Relaxed structures: Ta2Mo5

One point defect at a time was put into Ta2Mo5: Mo vacancy (next to 2 Mo and 6 Ta); Mo vacancy (next to 10 Mo and 4 Ta). The perfect cell has 28 atoms. Its lattice was held, and the atoms relaxed.

Ta2Mo5 (R-3m), relaxed in r2SCAN+SOC:
{"group": "R-3m", "cell": {"a": 4.503, "c": 19.391}, "sites": [["Mo", "3a", 0, 0, 0], ["Mo", "6c", 0, 0, 0.1409], ["Mo", "6c", 0, 0, 0.4315], ["Ta", "6c", 0, 0, 0.2863]]}

A neutral Mo vacancy (next to 2 Mo and 6 Ta) in Ta2Mo5 (R-3m), 28-atom cell, relaxed in r2SCAN:
{"group": "R-3m", "cell": {"a": 9.007, "c": 19.388}, "sites": [["Mo", "6c", 0, 0, 0.1393], ["Mo", "6c", 0, 0, 0.4318], ["Mo", "9e", 0, 0.5, 0], ["Mo", "18h", 0, 0.5, 0.141], ["Mo", "18h", 0.0011, 0.5006, 0.4318], ["Ta", "6c", 0, 0, 0.2876], ["Ta", "18h", 0.0075, 0.5037, 0.7129]]}

A neutral Mo vacancy (next to 2 Mo and 6 Ta) in Ta2Mo5 (R-3m), 28-atom cell, relaxed in PBEsol:
{"group": "R-3m", "cell": {"a": 8.951, "c": 19.251}, "sites": [["Mo", "6c", 0, 0, 0.14], ["Mo", "6c", 0, 0, 0.4316], ["Mo", "9e", 0, 0.5, 0], ["Mo", "18h", 0.0002, 0.5001, 0.8586], ["Mo", "18h", 0.001, 0.5005, 0.4315], ["Ta", "6c", 0, 0, 0.2871], ["Ta", "18h", 0.0071, 0.5036, 0.7131]]}

A neutral Mo vacancy (next to 2 Mo and 6 Ta) in Ta2Mo5 (R-3m), 28-atom cell, relaxed in r2SCAN+SOC:
{"group": "R-3m", "cell": {"a": 9.006, "c": 19.391}, "sites": [["Mo", "6c", 0, 0, 0.1393], ["Mo", "6c", 0, 0, 0.4318], ["Mo", "9e", 0, 0.5, 0], ["Mo", "18h", 0, 0.5, 0.141], ["Mo", "18h", 0.0011, 0.5005, 0.4317], ["Ta", "6c", 0, 0, 0.2876], ["Ta", "18h", 0.0075, 0.5037, 0.7128]]}

A neutral Mo vacancy (next to 10 Mo and 4 Ta) in Ta2Mo5 (R-3m), 28-atom cell, relaxed in r2SCAN (doubtful: the result may have an error that comes from the set-up or the analysis):
{"group": "R3m", "cell": {"a": 9.007, "c": 19.388}, "sites": [["Mo", "3a", 0, 0, 0.0001], ["Mo", "3a", 0, 0, 0.1408], ["Mo", "3a", 0, 0, 0.4342], ["Mo", "3a", 0, 0, 0.8608], ["Mo", "9b", 0.0011, 0.5006, 0.5683], ["Mo", "9b", 0.0019, 0.501, 0.4311], ["Mo", "9b", 0.0021, 0.501, 0.1411], ["Mo", "9b", 0.0021, 0.501, 0.9996], ["Mo", "9b", 0.1675, 0.3349, 0.1929], ["Ta", "3a", 0, 0, 0.2863], ["Ta", "3a", 0, 0, 0.7129], ["Ta", "9b", 0.0008, 0.5004, 0.7138], ["Ta", "9b", 0.0081, 0.5041, 0.2852]]}

A neutral Mo vacancy (next to 10 Mo and 4 Ta) in Ta2Mo5 (R-3m), 28-atom cell, relaxed in PBEsol (doubtful: the result may have an error that comes from the set-up or the analysis):
{"group": "R3m", "cell": {"a": 8.951, "c": 19.251}, "sites": [["Mo", "3a", 0, 0, 0.1413], ["Mo", "3a", 0, 0, 0.4341], ["Mo", "3a", 0, 0, 0.8604], ["Mo", "3a", 0, 0, 0.9999], ["Mo", "9b", 0.0011, 0.5006, 0.5685], ["Mo", "9b", 0.002, 0.501, 0.1414], ["Mo", "9b", 0.002, 0.501, 0.4308], ["Mo", "9b", 0.0022, 0.5011, 0.9996], ["Mo", "9b", 0.1672, 0.3344, 0.1925], ["Ta", "3a", 0, 0, 0.2865], ["Ta", "3a", 0, 0, 0.7134], ["Ta", "9b", 0.0009, 0.5005, 0.7141], ["Ta", "9b", 0.0081, 0.504, 0.2851]]}

A neutral Mo vacancy (next to 10 Mo and 4 Ta) in Ta2Mo5 (R-3m), 28-atom cell, relaxed in r2SCAN+SOC (doubtful: the result may have an error that comes from the set-up or the analysis):
{"group": "R3m", "cell": {"a": 9.006, "c": 19.391}, "sites": [["Mo", "3a", 0, 0, 0.0001], ["Mo", "3a", 0, 0, 0.1408], ["Mo", "3a", 0, 0, 0.434], ["Mo", "3a", 0, 0, 0.8608], ["Mo", "9b", 0.0011, 0.5006, 0.5684], ["Mo", "9b", 0.002, 0.501, 0.4311], ["Mo", "9b", 0.002, 0.501, 0.9996], ["Mo", "9b", 0.0021, 0.5011, 0.1411], ["Mo", "9b", 0.1675, 0.3351, 0.1929], ["Ta", "3a", 0, 0, 0.2863], ["Ta", "3a", 0, 0, 0.7129], ["Ta", "9b", 0.0008, 0.5004, 0.7138], ["Ta", "9b", 0.008, 0.504, 0.2853]]}
